Relaxed surfaces of Te5Lu4 (P63/mmc)

Miller indices refer to the conventional cell with roughly a = 4.2 Å, c = 35.5 Å. A slab's termination, or an adsorbate's site, needn't be the most stable one. Unless it was free, the lattice is the bulk crystal's, which may come from another functional.

A (0001) slab (8 Lu and 10 Te atoms), relaxed in r2SCAN:
18
Lattice="4.2942 0 0 -2.1471 3.7189 0 0 0 46.7838" pbc="T T F"
Te 0 2.479 7.61
Lu 0 0 9.158
Te 2.147 1.24 11.107
Lu 0 2.479 12.864
Te 0 0 14.602
Lu 0 2.479 16.34
Te 2.147 1.24 18.097
Lu 0 0 20.044
Te 0 2.479 21.595
Te 2.147 1.24 25.189
Lu 0 0 26.74
Te 0 2.479 28.687
Lu 2.147 1.24 30.443
Te 0 0 32.182
Lu 2.147 1.24 33.92
Te 0 2.479 35.677
Lu 0 0 37.626
Te 2.147 1.24 39.174

A (10-11) slab (24 Lu and 30 Te atoms), relaxed in r2SCAN:
54
Lattice="4.2942 0 0 2.1471 35.3459 0 0 0 28.4209" pbc="T T F"
Te 4.294 19.896 7.181
Te 2.147 8.374 7.926
Te 4.294 32.346 8.654
Lu 2.147 20.545 8.885
Lu 4.294 6.566 9.126
Lu 4.294 9.861 9.508
Te 2.147 4.51 9.638
Lu 2.147 31.274 10.137
Te 4.294 22.435 10.404
Te 2.147 11.744 10.476
Lu 4.294 2.846 11.079
Te 2.147 18.648 11.156
Te 4.294 29.071 11.162
Te 4.294 7.939 11.682
Te 2.147 0.993 11.813
Lu 2.147 23.88 11.874
Lu 4.294 13.025 12.258
Lu 2.147 27.328 12.269
Lu 2.147 5.978 12.413
Lu 4.294 20.03 12.556
Lu 2.147 9.68 12.842
Te 2.147 32.578 12.78
Te 2.147 14.667 13.398
Te 4.294 25.452 13.387
Te 4.294 4.206 13.633
Lu 4.294 30.914 13.82
Te 2.147 21.872 13.984
Te 4.294 11.126 14.437
Lu 2.147 2.084 14.601
Te 2.147 28.792 14.788
Te 2.147 7.546 15.034
Te 4.294 18.332 15.023
Te 4.294 0.42 15.641
Lu 4.294 23.318 15.578
Lu 2.147 12.968 15.864
Lu 4.294 27.02 16.008
Lu 4.294 5.67 16.152
Lu 2.147 19.973 16.163
Lu 4.294 9.118 16.547
Te 4.294 32.005 16.608
Te 2.147 25.059 16.739
Te 2.147 3.927 17.259
Te 4.294 14.351 17.264
Lu 2.147 30.152 17.342
Te 4.294 21.255 17.945
Te 2.147 10.563 18.017
Lu 4.294 1.724 18.284
Te 4.294 28.488 18.783
Lu 2.147 23.137 18.913
Lu 2.147 26.432 19.295
Lu 4.294 12.453 19.535
Te 2.147 0.653 19.766
Te 4.294 24.624 20.495
Te 2.147 13.102 21.24
